Relaxed surfaces of CuAsS (Pnma)

Miller indices refer to the conventional cell with roughly a = 11.3 Å, b = 3.8 Å, c = 5.5 Å. A slab's termination, or an adsorbate's site, needn't be the most stable one. Unless it was free, the lattice is the bulk crystal's, which may come from another functional.

A (100) slab with CO added as an adsorbate (8 As, 1 C, 8 Cu, 1 O and 8 S atoms), relaxed in RPBE with the first 16 atoms held:
26
Lattice="3.8769 5.5402 0 -3.8769 5.5402 0 0 0 23.9647" pbc="T T F"
S -2.908 6.52 5.881
S 0.969 6.52 5.881
Cu -0.969 5.459 6.262
Cu 2.908 5.459 6.262
As -0.969 3.528 7.694
As -0.969 9.069 7.694
As 0.969 1.866 7.994
As 0.969 7.406 7.994
S -0.969 4.515 9.776
S 2.908 4.515 9.776
Cu -2.908 5.818 9.883
Cu 0.969 5.818 9.883
Cu -0.969 3.048 11.582
Cu -0.969 8.589 11.582
S 0.969 1.745 11.689
S 0.969 7.285 11.689
As -0.958 4.637 13.456
As 2.896 4.639 13.457
As -2.908 6.289 13.767
As 0.969 6.312 13.774
Cu 0.967 8.281 15.195
S -0.925 3.723 15.545
S -1.016 9.267 15.546
Cu 0.968 2.361 15.715
C 0.968 1.394 17.309
O -2.917 6.382 18.316

A (100) slab with H added as an adsorbate (8 As, 8 Cu, 1 H and 8 S atoms), relaxed in RPBE with the first 16 atoms held:
25
Lattice="3.8769 5.5402 0 -3.8769 5.5402 0 0 0 23.9647" pbc="T T F"
S -2.908 6.52 5.881
S 0.969 6.52 5.881
Cu -0.969 5.459 6.262
Cu 2.908 5.459 6.262
As -0.969 3.528 7.694
As -0.969 9.069 7.694
As 0.969 1.866 7.994
As 0.969 7.406 7.994
S -0.969 4.515 9.776
S 2.908 4.515 9.776
Cu -2.908 5.818 9.883
Cu 0.969 5.818 9.883
Cu -0.969 3.048 11.582
Cu -0.969 8.589 11.582
S 0.969 1.745 11.689
S 0.969 7.285 11.689
As -0.969 4.601 13.447
As 2.908 4.505 13.612
As -3.007 6.184 13.754
As 1.068 6.184 13.754
Cu 1.011 2.447 15.474
S -0.969 3.546 15.476
Cu 0.926 7.988 15.473
S -0.97 7.8 16.701
H -0.969 6.464 16.945

A (100) slab (8 As, 8 Cu and 8 S atoms), relaxed in RPBE with the first 16 atoms held:
24
Lattice="3.8769 5.5402 0 -3.8769 5.5402 0 0 0 23.9647" pbc="T T F"
S -2.908 6.52 5.881
S 0.969 6.52 5.881
Cu -0.969 5.459 6.262
Cu 2.908 5.459 6.262
As -0.969 3.528 7.694
As -0.969 9.069 7.694
As 0.969 1.866 7.994
As 0.969 7.406 7.994
S -0.969 4.515 9.776
S 2.908 4.515 9.776
Cu -2.908 5.818 9.883
Cu 0.969 5.818 9.883
Cu -0.969 3.048 11.582
Cu -0.969 8.589 11.582
S 0.969 1.745 11.689
S 0.969 7.285 11.689
As -0.969 4.597 13.453
As 2.908 4.48 13.624
As -2.996 6.173 13.756
As 1.058 6.173 13.756
Cu 1.039 2.451 15.435
S -0.969 3.505 15.444
Cu 0.899 7.992 15.435
S -0.97 7.843 16.495

A (100) slab with C added as an adsorbate (8 As, 1 C, 8 Cu and 8 S atoms), relaxed in RPBE with the first 16 atoms held:
25
Lattice="3.8769 5.5402 0 -3.8769 5.5402 0 0 0 23.9647" pbc="T T F"
S -2.908 6.52 5.881
S 0.969 6.52 5.881
Cu -0.969 5.459 6.262
Cu 2.908 5.459 6.262
As -0.969 3.528 7.694
As -0.969 9.069 7.694
As 0.969 1.866 7.994
As 0.969 7.406 7.994
S -0.969 4.515 9.776
S 2.908 4.515 9.776
Cu -2.908 5.818 9.883
Cu 0.969 5.818 9.883
Cu -0.969 3.048 11.582
Cu -0.969 8.589 11.582
S 0.969 1.745 11.689
S 0.969 7.285 11.689
As 2.919 4.629 13.495
As -0.99 4.656 13.467
As 0.948 6.29 13.794
As -2.888 6.364 13.78
Cu 0.764 8.29 15.14
Cu 1.055 2.812 15.237
C -0.9 9.231 15.227
S -1.084 3.647 15.515
S 2.136 4.267 16.604

A (100) slab with C added as an adsorbate (8 As, 1 C, 8 Cu and 8 S atoms), relaxed in RPBE with the first 16 atoms held:
25
Lattice="3.8769 5.5402 0 -3.8769 5.5402 0 0 0 23.9647" pbc="T T F"
S -2.908 6.52 5.881
S 0.969 6.52 5.881
Cu -0.969 5.459 6.262
Cu 2.908 5.459 6.262
As -0.969 3.528 7.694
As -0.969 9.069 7.694
As 0.969 1.866 7.994
As 0.969 7.406 7.994
S -0.969 4.515 9.776
S 2.908 4.515 9.776
Cu -2.908 5.818 9.883
Cu 0.969 5.818 9.883
Cu -0.969 3.048 11.582
Cu -0.969 8.589 11.582
S 0.969 1.745 11.689
S 0.969 7.285 11.689
As -0.969 4.616 13.584
C 2.908 5.447 13.798
As -3.139 6.345 13.826
As 1.2 6.345 13.826
As -0.969 9.1 14.101
Cu 1.008 2.694 15.392
Cu 0.931 8.235 15.392
S -0.969 3.705 15.669
S -0.969 8.716 16.515
